Relaxed structures from a DFT study of N on O's site in amorphous Ga-Zn oxide (Ga:Zn = 2:1)

They can include metastable forms and reference structures, such as a clean host or a free molecule. Learned potentials proposed many of the starting structures, and made any amorphous part.

A periodic cell (Ga48NO95Zn24, charge +1), relaxed in r2SCAN:
168
Lattice="12.9388 0 0 0 12.9388 0 0 0 12.9388" pbc="T T T"
O 1.192 8.832 0.079
O 7.299 1.323 0.163
Zn 0.698 3.522 0.279
Ga 5.354 4.465 0.421
O 3.828 5.513 0.389
O 4.255 8.328 0.387
O 9.159 4.814 0.471
Zn 3.684 12.677 0.496
Ga 9.049 0.934 0.694
O 6.952 9.355 0.882
Ga 5.195 9.839 0.881
O 11.665 10.176 0.988
O 6.513 5.75 1.113
Ga 0.88 7.415 1.187
Ga 10.297 6.078 1.261
O 1.764 12.485 1.381
Ga 11.963 1.365 1.476
Ga 6.098 1.491 1.539
O 5.06 3.026 1.494
Ga 4.061 6.975 1.595
O 9.687 7.797 1.563
Ga 10.424 11.562 1.579
O 10.254 1.938 1.73
O 4.917 0.146 1.839
O 0.388 2.575 1.855
O 12.295 7.428 2.131
O 8.797 12.538 2.053
Ga 11.117 8.869 2.246
O 2.334 7.319 2.307
Zn 8.2 8.825 2.274
O 11.937 12.604 2.259
O 10.953 5.078 2.623
O 4.74 9.939 2.64
O 9.707 10.192 2.682
Ga 0.681 12.002 2.827
Zn 6.684 5.548 3.062
O 1.112 10.188 3.062
O 7.068 1.414 3.17
Zn 2.988 10.253 3.167
O 3.7 5.286 3.282
N 4.779 6.377 3.256
Zn 4.445 3.491 3.405
Ga 0.264 3.381 3.53
O 0.74 5.106 3.458
Ga 7.845 12.684 3.597
O 8.351 6.21 3.725
Zn 10.106 1.768 3.77
Zn 4.702 12.904 3.772
Ga 9.651 4.932 3.926
Ga 2.093 6.289 3.904
Zn 12.176 6.383 3.891
O 7.31 8.919 3.966
O 11.547 9.147 4.128
O 12.002 2.105 4.194
O 6.133 4.088 4.162
Ga 5.854 9.999 4.162
O 6.382 11.772 4.243
O 9.085 3.267 4.399
O 3.339 11.716 4.368
Ga 0.406 9.218 4.515
O 4.678 1.814 4.577
Zn 9.981 10.122 4.587
O 0.765 12.631 4.582
Ga 6.589 2.441 4.654
O 0.805 7.447 4.749
O 9.15 0.272 4.819
O 1.476 2.842 4.919
Ga 4.792 7.112 5.052
Zn 7.799 7.456 5.119
O 10.858 5.697 5.18
Ga 0.383 1.303 5.329
O 4.706 8.977 5.258
O 3.145 6.36 5.522
Ga 2.187 11.737 5.798
O 1.034 10.219 5.943
O 6.231 6.721 6.115
O 9.092 10.693 6.089
Zn 3.762 1.696 6.267
O 7.206 2.175 6.341
Zn 8.934 3.176 6.314
O 9.201 7.887 6.492
Ga 9.146 12.509 6.527
Ga 9.878 6.168 6.613
O 2.109 0.55 6.676
Ga 1.259 3.539 6.66
O 8.421 5.019 6.713
O 12.887 2.215 6.987
O 0.749 5.272 7.131
Ga 2.235 6.439 7.081
Zn 4.148 9.294 7.114
O 3.455 11.076 7.135
O 3 3.267 7.199
O 10.746 12.68 7.385
Ga 6.84 5.611 7.452
Ga 9.181 9.453 7.46
Zn 0.87 9.262 7.579
O 4.936 0.885 7.702
O 9.898 2.333 7.68
O 7.694 12.651 7.737
O 2.431 8.14 7.795
Ga 6.73 1.326 7.875
Ga 11.47 1.398 8.038
O 10.648 5.577 8.175
O 12.633 7.75 8.245
O 5.802 4.342 8.286
Ga 4.147 12.275 8.328
Ga 12.433 5.957 8.4
Ga 1.525 0.785 8.475
Ga 3.972 4.109 8.512
O 3.238 5.789 8.519
O 4.949 8.247 8.539
O 7.73 9.771 8.529
O 10.636 9.975 8.452
O 12.815 0.117 8.634
Ga 11.655 11.591 8.728
O 7.639 6.57 8.87
O 0.157 10.307 9.063
Ga 7.286 11.445 9.124
Zn 6.722 8.237 9.236
Ga 3.465 7.558 9.326
Zn 9.392 2.926 9.398
Ga 11.701 8.809 9.44
O 5.416 11.47 9.423
O 2.686 12.608 9.413
O 7.333 2.078 9.514
Ga 9.3 6.051 9.522
O 1.478 2.28 9.599
O 11.348 2.062 9.866
O 12.914 5.258 10.027
O 10.262 7.545 9.957
Zn 1.718 10.998 10.046
O 4.215 3.147 10.102
Zn 6.225 3.605 10.115
Zn 12.838 3.24 10.288
O 3.184 9.657 10.407
O 10.908 12.141 10.352
O 9.204 4.489 10.472
O 7.871 12.111 10.703
Ga 4.842 10.398 10.837
Ga 2.793 2.308 10.916
O 6.206 9.155 10.946
O 2.879 6.974 10.963
Zn 7.705 1.028 11.159
Ga 11.086 0.762 11.304
O 11.813 9.021 11.278
Zn 9.508 11.298 11.376
Ga 12.395 5.663 11.745
O 0.773 11.398 11.745
O 9.554 1.784 11.819
O 6.419 4.407 11.827
O 8.24 7.138 11.85
Ga 10.178 8.044 11.754
O 2.062 3.747 11.883
Ga 2.563 5.517 11.995
Zn 2.821 8.653 12.047
O 9.17 9.561 12.003
O 2.683 0.893 12.116
O 12.029 3.872 12.124
Zn 10.042 3.66 12.158
Ga 7.5 8.819 12.173
Ga 12.795 9.984 12.489
Ga 1.114 0.012 12.638
O 12.517 1.079 12.577
Ga 7.701 5.562 12.608
O 11.106 6.63 12.554
O 4.585 11.075 12.572
O 0.935 5.941 12.897
O 10.162 12.476 12.884

A periodic cell (Ga48NO95Zn24, charge +1), relaxed in HSE06:
168
Lattice="12.9388 0 0 0 12.9388 0 0 0 12.9388" pbc="T T T"
O 1.188 8.812 0.062
O 7.31 1.319 0.179
Zn 0.694 3.559 0.287
Ga 5.354 4.462 0.419
O 3.832 5.509 0.385
O 4.257 8.326 0.403
O 9.158 4.828 0.457
Zn 3.687 12.682 0.488
Ga 9.057 0.932 0.705
O 6.955 9.362 0.871
Ga 5.199 9.836 0.882
O 11.671 10.178 0.986
O 6.508 5.739 1.117
Ga 0.879 7.409 1.179
Ga 10.288 6.09 1.252
O 1.764 12.498 1.382
Ga 11.974 1.366 1.47
Ga 6.106 1.492 1.546
O 5.064 3.022 1.484
Ga 4.061 6.965 1.595
O 9.694 7.806 1.573
Ga 10.437 11.571 1.586
O 10.269 1.933 1.728
O 4.914 0.161 1.833
O 0.392 2.583 1.849
O 12.302 7.438 2.124
O 8.812 12.551 2.075
Ga 11.124 8.875 2.241
O 2.33 7.29 2.292
Zn 8.208 8.854 2.265
O 11.951 12.607 2.253
O 10.942 5.102 2.614
O 4.751 9.948 2.639
O 9.721 10.204 2.68
Ga 0.691 12.009 2.83
Zn 6.677 5.53 3.069
O 1.126 10.2 3.065
O 7.051 1.408 3.188
Zn 3.003 10.266 3.183
O 3.706 5.288 3.3
N 4.756 6.357 3.259
Zn 4.439 3.48 3.389
Ga 0.283 3.365 3.532
O 0.739 5.092 3.479
Ga 7.848 12.692 3.607
O 8.338 6.197 3.734
Zn 10.12 1.774 3.774
Zn 4.71 12.896 3.766
Ga 9.657 4.943 3.925
Ga 2.088 6.286 3.899
Zn 12.179 6.383 3.879
O 7.322 8.926 3.961
O 11.561 9.158 4.116
O 12.023 2.096 4.19
O 6.122 4.061 4.152
Ga 5.865 9.994 4.156
O 6.39 11.764 4.237
O 9.123 3.278 4.404
O 3.338 11.727 4.378
Ga 0.414 9.223 4.505
O 4.662 1.803 4.587
Zn 10.002 10.131 4.584
O 0.767 12.632 4.585
Ga 6.546 2.421 4.672
O 0.81 7.455 4.727
O 9.144 0.276 4.833
O 1.481 2.835 4.928
Ga 4.789 7.105 5.046
Zn 7.794 7.458 5.115
O 10.851 5.723 5.173
Ga 0.391 1.3 5.335
O 4.722 8.969 5.252
O 3.136 6.373 5.519
Ga 2.186 11.736 5.802
O 1.04 10.214 5.938
O 6.224 6.71 6.107
O 9.113 10.695 6.09
Zn 3.75 1.691 6.283
O 7.188 2.18 6.349
Zn 8.919 3.182 6.309
O 9.193 7.891 6.495
Ga 9.142 12.505 6.533
Ga 9.873 6.176 6.606
O 2.1 0.543 6.686
Ga 1.255 3.536 6.665
O 8.421 5.028 6.722
O 12.883 2.215 6.981
O 0.754 5.27 7.138
Ga 2.239 6.434 7.08
Zn 4.147 9.291 7.106
O 3.461 11.078 7.132
O 2.993 3.272 7.206
O 10.724 12.681 7.411
Ga 6.841 5.618 7.454
Ga 9.182 9.457 7.459
Zn 0.866 9.261 7.58
O 4.934 0.876 7.709
O 9.904 2.345 7.673
O 7.686 12.65 7.734
O 2.426 8.131 7.799
Ga 6.725 1.321 7.88
Ga 11.463 1.398 8.033
O 10.65 5.599 8.162
O 5.796 4.36 8.292
O 12.634 7.752 8.255
Ga 4.143 12.27 8.332
Ga 12.432 5.962 8.397
Ga 1.517 0.772 8.483
Ga 3.971 4.112 8.51
O 3.238 5.787 8.515
O 4.94 8.246 8.539
O 7.73 9.78 8.518
O 10.634 9.972 8.455
O 12.805 0.114 8.612
Ga 11.647 11.593 8.74
O 7.64 6.575 8.868
O 0.152 10.311 9.061
Ga 7.279 11.445 9.119
Zn 6.717 8.246 9.228
Ga 3.464 7.549 9.32
Zn 9.39 2.915 9.394
Ga 11.7 8.812 9.44
O 5.413 11.47 9.428
O 2.679 12.596 9.405
O 7.321 2.072 9.519
Ga 9.302 6.051 9.509
O 1.472 2.266 9.606
O 11.347 2.053 9.864
O 12.895 5.258 10.022
O 10.264 7.539 9.957
O 4.203 3.147 10.096
Zn 6.213 3.604 10.114
Zn 1.715 10.989 10.059
Zn 12.832 3.239 10.286
O 3.19 9.659 10.418
O 10.919 12.138 10.369
O 9.216 4.49 10.451
O 7.873 12.111 10.69
Ga 4.845 10.398 10.841
Ga 2.786 2.31 10.917
O 6.209 9.16 10.946
O 2.894 6.963 10.96
Zn 7.705 1.021 11.168
Ga 11.085 0.765 11.304
O 11.811 9.02 11.274
Zn 9.501 11.304 11.386
Ga 12.388 5.663 11.739
Ga 10.177 8.043 11.743
O 9.556 1.779 11.821
O 6.416 4.411 11.829
O 0.78 11.388 11.762
O 2.067 3.749 11.884
O 8.232 7.14 11.86
Ga 2.566 5.515 11.995
Zn 2.831 8.642 12.048
O 9.169 9.554 11.988
O 2.678 0.889 12.105
Zn 10.035 3.666 12.146
O 12.028 3.876 12.12
Ga 7.503 8.821 12.168
O 11.106 6.635 12.549
Ga 12.796 9.974 12.488
Ga 1.114 0.009 12.64
O 12.514 1.065 12.576
Ga 7.69 5.568 12.614
O 4.592 11.069 12.576
O 0.932 5.932 12.888
O 10.152 12.473 12.896

A periodic cell (Ga48O96Zn24), relaxed in r2SCAN:
168
Lattice="12.9388 0 0 0 12.9388 0 0 0 12.9388" pbc="T T T"
O 10.273 12.44 0.01
Zn 0.485 2.986 0.088
O 1.377 8.855 0.14
O 7.421 1.256 0.183
Ga 5.33 4.36 0.348
O 3.839 5.447 0.362
O 4.351 8.263 0.38
O 9.043 4.81 0.459
Zn 3.741 12.66 0.522
Ga 9.178 0.888 0.733
O 7.022 9.378 0.926
Ga 5.236 9.801 0.904
O 11.789 10.122 1.05
O 6.384 5.744 1.076
Ga 10.183 6.068 1.22
Ga 1.046 7.424 1.218
O 5.112 2.906 1.383
O 1.851 12.429 1.409
Ga 6.194 1.421 1.527
Ga 4.261 6.873 1.572
O 9.784 7.826 1.609
Ga 10.553 11.542 1.637
O 5.001 0.092 1.86
O 10.225 1.942 1.86
O 0.475 2.535 1.948
O 8.871 12.478 2.118
O 12.509 7.437 2.244
Ga 11.929 1.482 2.339
O 2.509 7.159 2.33
Ga 11.261 8.823 2.318
Zn 8.312 8.905 2.305
O 12.069 12.556 2.267
O 10.86 5.116 2.592
O 4.79 9.935 2.657
O 9.903 10.17 2.786
Ga 0.799 11.926 2.867
O 2.84 4.394 2.973
Zn 6.7 5.545 3.015
O 7.128 1.413 3.184
O 5.134 6.803 3.193
O 1.17 10.092 3.168
Zn 4.357 3.366 3.275
Ga 1.231 3.559 3.276
Zn 3.055 10.139 3.273
Ga 7.825 12.629 3.608
O 8.326 6.252 3.693
Ga 2.205 6.097 3.841
Zn 12.056 6.277 3.815
Zn 4.705 12.853 3.782
Zn 9.782 1.776 3.883
Ga 9.591 4.952 3.925
O 0.621 5.146 3.933
O 5.983 4.09 4.011
O 7.477 9.039 4.029
O 11.735 1.795 4.162
Ga 5.91 9.961 4.167
O 11.647 8.931 4.261
O 6.37 11.748 4.276
O 8.888 3.353 4.439
O 3.322 11.688 4.383
O 4.705 1.754 4.568
Ga 6.547 2.489 4.625
O 0.807 12.638 4.594
Ga 0.503 9.146 4.671
Zn 10.09 9.977 4.696
O 9.012 0.269 4.913
O 1.452 2.672 4.891
Ga 4.865 7.104 4.992
O 1.238 7.498 5.072
Zn 7.848 7.497 5.116
Ga 0.204 1.298 5.23
O 10.78 5.702 5.177
O 4.735 8.961 5.258
O 3.348 6.096 5.356
Ga 2.198 11.753 5.84
O 0.983 10.296 6.042
O 6.293 6.728 6.074
O 9.176 10.661 6.142
Zn 3.757 1.663 6.245
O 7.106 2.271 6.356
Zn 8.85 3.215 6.37
O 9.241 7.903 6.525
Ga 1.212 3.54 6.566
Ga 9.145 12.471 6.577
Ga 9.887 6.174 6.657
Ga 2.089 6.608 6.671
O 2.2 0.495 6.75
O 8.418 5.05 6.813
O 12.82 2.214 6.888
O 0.704 5.278 7.034
O 2.936 3.206 7.148
Zn 4.204 9.267 7.139
O 3.508 11.045 7.156
O 10.744 12.671 7.421
Ga 6.822 5.679 7.495
Ga 9.218 9.447 7.537
O 4.941 0.888 7.726
O 9.861 2.309 7.652
O 2.495 8.149 7.677
Zn 0.972 9.322 7.682
O 7.686 12.65 7.759
Ga 6.727 1.329 7.871
Ga 11.472 1.405 8.004
O 10.703 5.619 8.203
O 3.088 5.761 8.244
O 5.726 4.435 8.287
O 12.717 7.767 8.3
Ga 4.157 12.272 8.341
Ga 3.879 4.13 8.422
Ga 12.517 5.963 8.4
Ga 1.563 0.767 8.49
O 4.968 8.143 8.546
O 10.673 9.979 8.53
O 12.833 0.137 8.602
O 7.74 9.78 8.559
Ga 11.691 11.608 8.765
O 7.661 6.609 8.91
O 0.193 10.33 9.139
Ga 3.454 7.331 9.16
Ga 7.302 11.456 9.167
Zn 6.717 8.258 9.297
Zn 9.421 2.963 9.367
O 7.327 2.092 9.517
Ga 9.337 6.079 9.538
Ga 11.77 8.814 9.49
O 5.438 11.485 9.456
O 2.717 12.607 9.459
O 1.488 2.276 9.577
O 11.357 2.118 9.805
O 10.284 7.58 9.991
O 4.145 3.218 10.068
Zn 6.155 3.597 10.052
O 0.002 5.272 10.051
Zn 1.765 11.015 10.136
Zn 12.861 3.276 10.234
O 10.963 12.193 10.379
O 9.21 4.503 10.46
O 3.209 9.698 10.463
O 7.938 12.124 10.722
Ga 2.782 2.291 10.919
O 2.971 6.842 10.88
Ga 4.857 10.422 10.876
O 6.255 9.206 10.98
Zn 7.797 1.053 11.164
Ga 11.218 0.831 11.29
O 11.921 8.965 11.341
Zn 9.583 11.344 11.423
O 6.409 4.392 11.773
Ga 12.433 5.65 11.802
Ga 10.248 8.066 11.791
O 0.798 11.393 11.806
O 9.646 1.764 11.852
O 1.964 3.677 11.9
O 8.241 7.168 11.901
Ga 2.532 5.432 12.001
Zn 2.935 8.515 11.978
O 9.242 9.583 12.028
O 2.746 0.882 12.146
O 11.962 3.893 12.114
Zn 10 3.673 12.158
Ga 7.558 8.873 12.201
O 12.723 1.194 12.367
Ga 12.917 9.938 12.55
Ga 7.613 5.594 12.572
O 11.091 6.6 12.578
O 4.656 11.068 12.62
Ga 1.148 0.009 12.696
O 0.978 6.056 12.849

A periodic cell (Ga48NO95Zn24, net moment 1 μB), relaxed in r2SCAN:
168
Lattice="12.9388 0 0 0 12.9388 0 0 0 12.9388" pbc="T T T"
Zn 0.627 2.982 0.054
O 1.292 8.854 0.115
O 10.066 12.317 0.112
O 7.456 1.236 0.226
Ga 5.457 4.442 0.308
O 3.914 5.493 0.34
O 9.195 4.756 0.434
O 4.243 8.306 0.363
Zn 3.752 12.678 0.476
Ga 9.204 0.896 0.737
O 6.693 5.649 0.908
O 6.974 9.31 0.878
Ga 5.206 9.797 0.868
O 11.781 10.148 1.088
Ga 10.176 6.096 1.233
Ga 0.964 7.437 1.204
O 5.125 2.97 1.329
O 10.451 2.129 1.419
O 1.887 12.446 1.368
Ga 6.179 1.479 1.521
Ga 4.132 6.927 1.554
O 9.754 7.842 1.64
Ga 10.598 11.589 1.709
O 4.994 0.134 1.824
O 0.57 2.553 1.913
Ga 11.982 1.536 2.22
O 12.143 12.611 2.171
O 2.419 7.203 2.331
O 12.465 7.464 2.282
Zn 8.255 8.9 2.263
Ga 11.208 8.852 2.322
O 9.212 12.931 2.492
O 10.881 5.114 2.584
O 4.797 9.903 2.638
O 9.784 10.255 2.749
Ga 0.847 11.949 2.831
Zn 6.781 5.586 2.858
O 2.858 4.477 2.97
N 5.191 6.777 3.117
O 1.186 10.113 3.149
O 7.047 1.448 3.208
Zn 4.393 3.449 3.193
Ga 1.278 3.59 3.253
Zn 3.075 10.13 3.304
O 8.379 6.197 3.701
Ga 7.802 12.728 3.701
Zn 4.676 12.912 3.743
Zn 12.046 6.267 3.823
O 6.024 4.147 3.948
Ga 9.63 4.884 3.933
Ga 2.148 6.159 3.859
Zn 9.811 1.618 3.95
O 11.719 1.782 4.04
O 0.614 5.136 3.959
O 7.464 9.012 4.015
Ga 5.916 9.969 4.148
O 11.589 9.057 4.221
O 6.354 11.759 4.209
O 3.291 11.743 4.338
O 8.979 3.261 4.437
O 4.654 1.813 4.548
Ga 6.485 2.542 4.644
Ga 0.456 9.188 4.633
O 0.772 12.649 4.56
Zn 9.972 10.005 4.662
O 1.42 2.677 4.857
Ga 4.857 7.131 4.964
O 8.856 0.351 5.107
Zn 7.85 7.442 5.086
O 1.15 7.522 5.061
Ga 0.169 1.314 5.174
O 10.801 5.667 5.193
O 4.694 9.002 5.218
O 3.309 6.168 5.353
Ga 2.167 11.786 5.808
O 0.957 10.325 6.007
O 6.265 6.792 6.075
Zn 3.697 1.695 6.222
O 9.115 10.659 6.156
O 7.034 2.332 6.376
Zn 8.825 3.189 6.388
Ga 1.138 3.572 6.517
O 9.251 7.903 6.495
Ga 9.865 6.158 6.642
O 2.129 0.527 6.721
O 8.379 5.057 6.724
Ga 2.036 6.634 6.676
Ga 9.07 12.436 6.678
O 12.722 2.247 6.806
O 0.647 5.304 7.032
O 2.87 3.253 7.092
Zn 4.149 9.293 7.101
O 3.476 11.079 7.113
Ga 6.8 5.686 7.444
Ga 9.188 9.425 7.538
O 10.671 12.722 7.474
Zn 0.915 9.354 7.644
O 4.886 0.896 7.693
O 2.441 8.186 7.66
O 9.79 2.408 7.788
O 7.592 12.638 7.792
Ga 6.675 1.341 7.872
Ga 11.405 1.482 7.992
O 5.678 4.464 8.22
O 10.645 5.608 8.213
O 3.039 5.799 8.228
O 12.67 7.799 8.268
Ga 4.126 12.279 8.325
Ga 3.833 4.165 8.359
Ga 12.453 5.998 8.399
Ga 1.52 0.778 8.47
O 4.906 8.194 8.518
O 10.63 10.022 8.519
O 12.771 0.201 8.609
O 7.713 9.782 8.56
O 7.631 6.664 8.822
Ga 11.648 11.651 8.776
Ga 3.406 7.373 9.145
O 0.156 10.372 9.106
Zn 6.657 8.269 9.248
Ga 7.25 11.442 9.195
O 5.385 11.467 9.45
O 2.672 12.613 9.428
O 7.267 2.056 9.523
O 1.478 2.294 9.547
Ga 9.273 6.141 9.523
Ga 11.739 8.857 9.467
Zn 9.424 3.041 9.57
O 11.394 2.212 9.791
O 10.294 7.601 9.943
O 4.124 3.202 9.96
Zn 6.106 3.572 9.959
O 12.91 5.33 10.052
Zn 1.729 11.024 10.114
Zn 12.908 3.348 10.216
O 3.159 9.698 10.437
O 10.957 12.198 10.428
O 8.999 4.648 10.535
O 7.898 12.11 10.739
Ga 2.802 2.293 10.861
O 2.943 6.864 10.864
Ga 4.822 10.385 10.86
O 6.203 9.148 10.971
Ga 11.263 0.898 11.179
Zn 7.786 1.044 11.161
O 11.862 9.03 11.316
Zn 9.541 11.324 11.437
O 6.416 4.294 11.673
Ga 10.217 8.054 11.749
O 9.655 1.735 11.753
Ga 12.429 5.67 11.818
O 8.315 7.106 11.818
O 0.779 11.396 11.795
O 2.047 3.7 11.86
Ga 2.573 5.459 12.007
Zn 2.842 8.536 11.952
O 9.181 9.548 11.996
O 2.74 0.898 12.103
O 12.075 3.89 12.13
Ga 7.871 5.343 12.246
Ga 7.526 8.756 12.165
O 12.722 1.198 12.343
Ga 12.855 9.967 12.543
O 11.14 6.671 12.616
O 4.647 11.075 12.59
Ga 1.15 0.013 12.666
Zn 10.318 3.361 12.765
O 0.999 6.048 12.861

A periodic cell (Ga48NO95Zn24, net moment 1 μB), relaxed in HSE06:
168
Lattice="12.9388 0 0 0 12.9388 0 0 0 12.9388" pbc="T T T"
Zn 0.624 2.98 0.058
O 1.285 8.835 0.101
O 10.054 12.31 0.128
O 7.463 1.235 0.239
Ga 5.462 4.446 0.3
O 3.918 5.492 0.326
O 9.204 4.77 0.416
O 4.246 8.307 0.366
Zn 3.756 12.681 0.475
Ga 9.205 0.888 0.75
O 6.698 5.64 0.908
O 6.978 9.306 0.87
Ga 5.214 9.791 0.868
O 11.786 10.147 1.087
Ga 10.175 6.106 1.226
Ga 0.961 7.426 1.194
O 5.142 2.978 1.323
O 10.457 2.115 1.42
O 1.883 12.459 1.369
Ga 6.186 1.486 1.528
Ga 4.126 6.922 1.544
O 9.763 7.844 1.652
Ga 10.606 11.587 1.713
O 4.989 0.158 1.823
O 0.559 2.56 1.922
Ga 11.982 1.53 2.228
O 12.145 12.609 2.175
O 2.415 7.182 2.315
O 12.468 7.466 2.272
Zn 8.264 8.917 2.257
Ga 11.216 8.854 2.319
O 9.209 12.931 2.502
O 10.865 5.124 2.579
O 4.804 9.91 2.634
O 9.799 10.26 2.755
Ga 0.851 11.956 2.832
Zn 6.78 5.561 2.86
O 2.854 4.466 2.976
N 5.173 6.762 3.115
O 7.038 1.446 3.223
Zn 4.394 3.442 3.183
O 1.198 10.126 3.151
Ga 1.274 3.592 3.257
Zn 3.087 10.149 3.311
O 8.367 6.186 3.709
Ga 7.803 12.734 3.707
Zn 4.685 12.909 3.741
Zn 12.043 6.257 3.807
Ga 9.63 4.891 3.937
O 0.619 5.144 3.944
Ga 2.152 6.155 3.85
Zn 9.813 1.615 3.969
O 11.722 1.76 4.044
O 6.018 4.127 3.954
O 7.458 9.007 4.004
Ga 5.92 9.966 4.141
O 11.61 9.064 4.212
O 6.363 11.751 4.199
O 9.009 3.267 4.448
O 3.297 11.748 4.35
O 4.642 1.803 4.56
Ga 0.471 9.191 4.625
O 0.78 12.657 4.558
Ga 6.455 2.527 4.659
Zn 10.008 10.017 4.666
O 1.403 2.69 4.864
Ga 4.858 7.131 4.963
O 8.855 0.342 5.114
Zn 7.845 7.445 5.082
O 1.165 7.528 5.053
Ga 0.174 1.315 5.177
O 10.794 5.687 5.188
O 4.707 8.998 5.216
O 3.308 6.176 5.342
Ga 2.17 11.786 5.811
O 0.965 10.323 6.002
O 6.261 6.784 6.071
Zn 3.691 1.688 6.239
O 9.138 10.661 6.157
O 7.028 2.322 6.381
Zn 8.81 3.199 6.392
Ga 1.134 3.569 6.528
O 9.245 7.907 6.498
Ga 9.862 6.167 6.637
O 2.122 0.521 6.727
O 8.379 5.068 6.734
Ga 2.034 6.634 6.664
Ga 9.066 12.433 6.683
O 12.723 2.242 6.808
O 0.649 5.304 7.036
O 2.864 3.254 7.097
Zn 4.141 9.291 7.097
O 3.479 11.081 7.115
Ga 6.8 5.693 7.445
Ga 9.188 9.429 7.536
O 10.65 12.726 7.499
Zn 0.907 9.35 7.64
O 4.886 0.885 7.699
O 2.433 8.175 7.66
O 9.803 2.429 7.786
O 7.588 12.636 7.791
Ga 6.669 1.334 7.878
Ga 11.399 1.482 7.99
O 5.677 4.474 8.22
O 10.644 5.631 8.206
O 3.041 5.794 8.213
O 12.668 7.8 8.28
Ga 4.122 12.274 8.332
Ga 3.837 4.166 8.353
Ga 12.45 6.003 8.398
Ga 1.51 0.767 8.473
O 4.893 8.194 8.521
O 10.63 10.02 8.519
O 12.762 0.196 8.591
O 7.713 9.792 8.55
O 7.627 6.674 8.818
Ga 11.641 11.653 8.787
Ga 3.404 7.356 9.133
O 0.152 10.374 9.103
Zn 6.647 8.283 9.239
Ga 7.245 11.444 9.192
O 2.664 12.606 9.421
O 7.245 2.045 9.528
Ga 9.266 6.152 9.514
Ga 11.737 8.862 9.468
O 5.384 11.47 9.456
O 1.474 2.28 9.551
Zn 9.449 3.055 9.569
O 11.396 2.203 9.791
O 10.292 7.603 9.942
O 4.113 3.205 9.954
Zn 6.097 3.569 9.959
O 12.891 5.324 10.048
Zn 1.725 11.02 10.125
Zn 12.907 3.343 10.219
O 10.967 12.197 10.442
O 8.992 4.659 10.516
O 3.168 9.716 10.459
O 7.901 12.109 10.729
Ga 2.798 2.295 10.857
O 2.942 6.855 10.853
Ga 4.829 10.393 10.87
O 6.209 9.156 10.972
Ga 11.263 0.899 11.181
Zn 7.787 1.04 11.165
O 11.861 9.032 11.313
Zn 9.535 11.329 11.446
O 6.415 4.309 11.668
Ga 10.219 8.054 11.74
O 9.66 1.728 11.758
Ga 12.424 5.664 11.815
O 8.313 7.108 11.819
O 0.782 11.389 11.81
O 2.046 3.7 11.857
Zn 2.848 8.529 11.947
Ga 2.571 5.457 12.002
O 9.183 9.542 11.99
O 2.74 0.898 12.095
O 12.075 3.889 12.133
Ga 7.871 5.348 12.242
Ga 7.53 8.757 12.16
O 12.729 1.194 12.335
Ga 12.856 9.959 12.543
O 11.142 6.675 12.609
O 4.663 11.075 12.599
Ga 1.155 0.012 12.662
Zn 10.319 3.353 12.78
O 0.997 6.044 12.847
